Relaxed surfaces of Mg4Ga4F24NO2K3H2 (P1)

Miller indices refer to the conventional cell with roughly a = 7.3 Å, b = 7.2 Å, c = 10.2 Å, alpha = 90.0°, beta = 90.2°, gamma = 90.0°. A slab's termination, or an adsorbate's site, needn't be the most stable one. Unless it was free, the lattice is the bulk crystal's, which may come from another functional.

A (101) slab (48 F, 8 Ga, 4 H, 6 K, 8 Mg, 2 N and 4 O atoms), relaxed in r2SCAN with the first 29 atoms held:
80
Lattice="7.2833 0 0 0.0059 12.5224 0 0 0 27.4698" pbc="T T F"
F 5.978 5.959 11.563
F 2.372 12.321 11.56
F 5.039 12.299 11.585
O 4.065 3.017 12.466
Ga 0.055 5.222 12.615
Ga 3.689 11.511 12.639
K 3.644 5.715 12.692
K 0.063 0.044 12.943
H 3.732 2.223 12.907
H 4.911 3.195 12.898
F 6.024 4.43 13.724
F 1.391 4.489 13.703
F 0.033 6.794 13.746
F 2.294 10.826 13.668
F 5.057 10.818 13.691
F 3.668 0.585 13.789
F 3.705 4.841 15.181
F 1.392 8.613 15.222
F 5.982 8.611 15.232
F 0.04 11.19 15.191
F 2.326 2.327 15.282
F 5.056 2.327 15.276
Mg 1.902 4.225 15.592
Mg 5.494 4.224 15.634
Ga 0.048 7.37 15.593
Mg 1.837 10.527 15.574
Mg 5.533 10.522 15.594
Ga 3.686 1.084 15.679
K 3.688 7.391 15.881
F 0.123 2.475 7.913
F 3.715 8.658 7.968
F 3.702 0.632 9.107
F 0.055 6.929 9.133
N 0.071 9.951 9.116
F 2.343 10.729 9.247
F 1.414 4.495 9.326
F 6.005 4.483 9.271
F 5.067 10.724 9.261
K 3.715 3.211 9.549
Ga 0.071 3.162 9.561
Ga 3.706 9.388 9.598
Mg 1.958 0.084 9.689
Mg 5.436 0.073 9.71
Mg 1.802 6.388 9.715
Mg 5.589 6.375 9.698
F 3.695 5.877 9.786
F 0.064 12.067 9.76
O 0.064 9.331 9.994
F 1.436 1.913 10.123
F 5.991 1.901 10.075
F 2.312 8.215 10.163
F 5.088 8.203 10.178
F 0.049 3.686 11.501
F 3.692 10.021 11.477
F 1.381 6.061 11.6
N 0.052 1.514 15.918
F 1.362 6.089 15.995
F 6.024 6.08 16.032
F 3.682 10.008 16.05
F 2.349 12.397 16.1
F 5.03 12.396 16.104
F 0.062 3.536 16.16
O 0.048 1.095 16.914
F 4.987 3.971 17.515
F 2.402 4.149 17.524
F 0.058 7.81 17.501
F 1.306 10.331 17.507
F 6.055 10.325 17.527
F 3.697 1.6 17.578
Ga 0.051 9.362 18.517
Ga 3.61 3.186 18.576
O 3.705 7.854 18.631
K 3.669 10.691 18.605
K 7.254 4.159 18.985
H 2.928 8.026 19.183
H 4.487 8.04 19.175
F 2.178 2.789 19.614
F 1.407 9.087 19.691
F 5.994 9.052 19.7
F 4.854 3.182 19.87

A (101) slab (48 F, 8 Ga, 4 H, 6 K, 8 Mg, 2 N and 4 O atoms), relaxed in r2SCAN with the first 32 atoms held:
80
Lattice="7.2833 0 0 0.0059 12.5224 0 0 0 27.6127" pbc="T T F"
F 1.355 1.742 11.609
F 5.973 1.703 11.641
F 3.684 5.687 11.618
F 2.367 8.065 11.638
F 0.042 11.903 11.584
F 5.034 8.044 11.663
O 4.066 11.284 12.544
Ga 0.05 0.966 12.693
Ga 3.684 7.256 12.717
K 3.638 1.46 12.77
K 0.064 8.311 13.021
H 3.733 10.49 12.985
H 4.912 11.462 12.976
F 2.289 6.571 13.746
F 1.385 0.233 13.781
F 6.019 0.174 13.802
F 0.028 2.538 13.824
F 5.052 6.562 13.769
F 3.669 8.852 13.867
F 3.7 0.586 15.259
F 1.387 4.357 15.3
F 5.977 4.356 15.31
F 0.035 6.935 15.269
F 2.327 10.594 15.36
F 5.057 10.594 15.354
Ga 0.043 3.114 15.671
Mg 1.832 6.272 15.652
Mg 5.528 6.266 15.672
Mg 1.903 12.492 15.67
Mg 5.494 12.49 15.712
Ga 3.687 9.35 15.757
K 3.683 3.136 15.959
F 0.064 10.834 7.905
F 3.711 4.177 8.145
F 0.059 8.314 8.571
F 0.041 2.57 9.181
F 3.704 8.694 9.24
F 1.405 0.148 9.385
F 5.982 0.148 9.382
F 2.316 6.307 9.387
F 5.083 6.304 9.4
K 3.712 11.285 9.481
N 0.053 5.603 9.648
Ga 0.059 11.348 9.645
Mg 1.81 2.05 9.71
Mg 5.562 2.045 9.732
Ga 3.697 5.035 9.734
Mg 1.794 8.204 9.686
Mg 5.607 8.199 9.699
F 3.685 1.497 9.849
F 1.406 10.108 10.16
F 6.009 10.096 10.155
F 2.338 3.824 10.333
F 5.043 3.821 10.359
O 0.052 4.834 10.406
F 0.059 7.362 10.699
N 0.052 9.566 16.003
F 1.375 1.915 16.239
F 5.99 1.902 16.24
F 3.686 5.716 16.25
F 0.063 12.099 16.238
F 2.381 8.091 16.292
F 4.99 8.093 16.296
O 0.046 9.46 17.104
F 3.689 9.98 17.593
F 7.253 3.621 17.671
F 2.274 12.221 17.713
F 5.152 12.17 17.713
F 1.484 6.033 17.768
F 5.941 6.06 17.807
K 0.05 0.937 18.479
Ga 0.078 5.214 18.491
K 3.692 7.535 18.522
Ga 3.702 11.616 18.692
F 3.754 0.611 19.725
O 1.924 2.532 19.709
H 2.652 1.873 19.761
F 3.668 10.445 20.033
F 0.098 5.148 20.223
H 1.895 2.95 20.572

A (100) slab (48 F, 8 Ga, 4 H, 6 K, 8 Mg, 2 N and 4 O atoms), relaxed in r2SCAN with the first 27 atoms held:
80
Lattice="7.2833 0 0 0.0008 10.1948 0 0 0 28.8667" pbc="T T F"
Ga 0.05 2.566 11.867
Ga 3.682 7.612 11.93
K 3.638 2.921 12.219
F 1.385 1.335 12.321
F 6.019 1.275 12.303
F 2.322 8.853 12.337
F 5.052 8.856 12.331
N 0.059 7.667 12.475
O 0.054 6.81 13.129
Mg 1.897 0.016 13.698
F 3.7 0.756 13.726
F 0.028 3.179 13.705
F 0.054 9.339 13.731
Mg 5.489 10.185 13.731
F 3.684 7.023 13.758
F 1.361 1.29 15.113
F 6.024 1.283 15.108
F 2.367 8.94 15.166
F 5.034 8.908 15.174
Ga 0.043 2.565 15.54
Ga 3.684 7.652 15.568
K 3.683 2.414 15.785
F 1.387 3.79 15.966
F 5.977 3.783 15.974
F 2.289 6.494 16.001
F 5.052 6.474 16.015
K 0.064 8.33 16.432
F 2.865 8.544 7.125
F 6.398 1.689 7.234
K 0.415 9.221 7.623
F 1.572 1.357 8.002
K 3.905 2.492 8.024
F 5.265 8.908 8.173
Ga 0.215 2.529 8.385
Ga 3.877 7.756 8.381
F 1.442 3.896 8.5
F 5.016 6.323 8.492
F 6.132 3.77 8.711
F 2.434 6.597 8.725
F 3.712 4.43 10.038
Mg 1.88 5.217 9.989
Mg 5.567 5.159 10.014
F 7.25 1.799 10.096
H 3.733 0.146 10.205
F 0.07 5.873 10.168
F 3.61 8.396 10.16
O 4.121 1.028 10.281
H 5.01 0.85 10.614
F 1.368 3.764 11.356
F 5.985 3.787 11.49
F 5.028 6.426 11.476
F 2.365 6.357 11.581
Mg 1.888 5.12 17.326
Mg 5.479 5.098 17.317
F 0.03 1.955 17.443
F 3.68 4.403 17.41
F 3.682 8.261 17.419
F 0.038 5.875 17.526
H 3.557 0.004 17.703
O 3.896 0.882 17.929
H 4.837 0.734 18.085
F 5.954 3.836 18.76
F 1.383 3.875 18.773
F 2.379 6.348 18.845
F 5.05 6.345 18.85
Ga 3.694 7.624 19.238
Ga 0.046 2.647 19.26
F 2.217 8.858 19.412
F 5.198 8.859 19.385
N 7.192 6.636 19.487
F 1.453 1.421 19.707
F 5.954 1.35 19.674
K 3.663 3.026 19.724
O 0.033 5.862 20.232
Mg 1.87 10.111 20.744
Mg 5.526 10.069 20.774
F 7.28 3.214 20.982
F 3.753 7.482 21.039
F 3.701 0.314 21.3
F 0.063 9.738 21.358

A (10-1) slab (48 F, 8 Ga, 4 H, 6 K, 8 Mg, 2 N and 4 O atoms), relaxed in r2SCAN with the first 32 atoms held:
80
Lattice="7.2833 0 0 -0.0044 12.5882 0 0 0 27.4473" pbc="T T F"
Mg 5.488 0.015 11.835
Mg 1.897 0.056 11.822
Ga 0.05 3.195 11.819
Mg 1.826 6.38 11.856
Mg 5.522 6.359 11.857
Ga 3.679 9.475 11.853
F 5.973 4.427 12.182
F 1.355 4.469 12.209
F 3.7 0.642 12.276
K 3.638 3.279 12.311
F 5.029 10.726 12.264
F 2.362 10.756 12.277
F 0.03 6.954 12.362
K 0.059 9.524 12.95
F 1.361 0.269 13.715
F 6.024 0.265 13.707
F 0.028 2.624 13.669
F 3.664 8.894 13.732
F 2.322 6.53 13.776
F 5.035 6.522 13.777
Ga 0.043 1.056 14.804
Ga 3.682 7.261 14.807
K 3.683 0.791 14.916
H 3.727 10.252 15.005
O 0.054 5.911 15.315
N 0.059 6.989 15.282
O 4.06 10.923 15.616
F 1.387 1.804 15.864
F 5.977 1.794 15.866
F 2.322 8.034 15.86
F 5.052 8.04 15.858
F 0.037 12.031 15.897
F 0.056 5.287 7.368
F 4.462 11.501 7.494
F 1.917 10.896 8.236
K 3.665 5.167 8.8
O 6.801 10.536 8.978
N 0.092 11.459 9.023
Ga 3.511 11.535 8.977
Ga 0.037 5.347 9.097
O 3.875 2.631 9.541
H 3.216 1.923 9.63
H 4.698 2.198 9.818
F 0.053 3.715 9.837
F 1.46 6.149 9.8
F 5.882 6.13 9.791
F 2.453 0.161 9.878
F 4.947 12.347 9.926
F 3.708 9.989 9.983
F 5.997 1.963 11.328
F 3.67 5.751 11.298
F 0.072 12.014 11.304
F 1.408 2.004 11.404
F 5.023 8.224 11.44
F 2.309 8.253 11.444
F 3.68 5.733 15.954
H 4.836 10.523 16.043
F 0.048 7.558 16.906
F 2.243 4.011 17.373
F 5.076 3.991 17.372
F 5.977 10.224 17.381
F 1.384 10.263 17.479
F 3.663 1.642 17.714
Mg 1.779 2.17 17.74
Mg 5.553 2.154 17.734
Mg 1.797 8.367 17.836
Ga 3.671 5.204 17.869
Mg 5.586 8.33 17.867
Ga 0.029 11.535 17.865
F 5.919 0.25 18.037
F 1.387 0.28 18.096
F 2.306 6.501 18.198
F 5.065 6.472 18.203
F 3.698 8.875 18.302
F 0.02 2.689 18.381
K 3.638 11.464 18.497
K 0.056 5.358 18.958
F 0.03 8.246 19.02
F 3.653 4.511 19.536
F 7.222 11.151 19.613
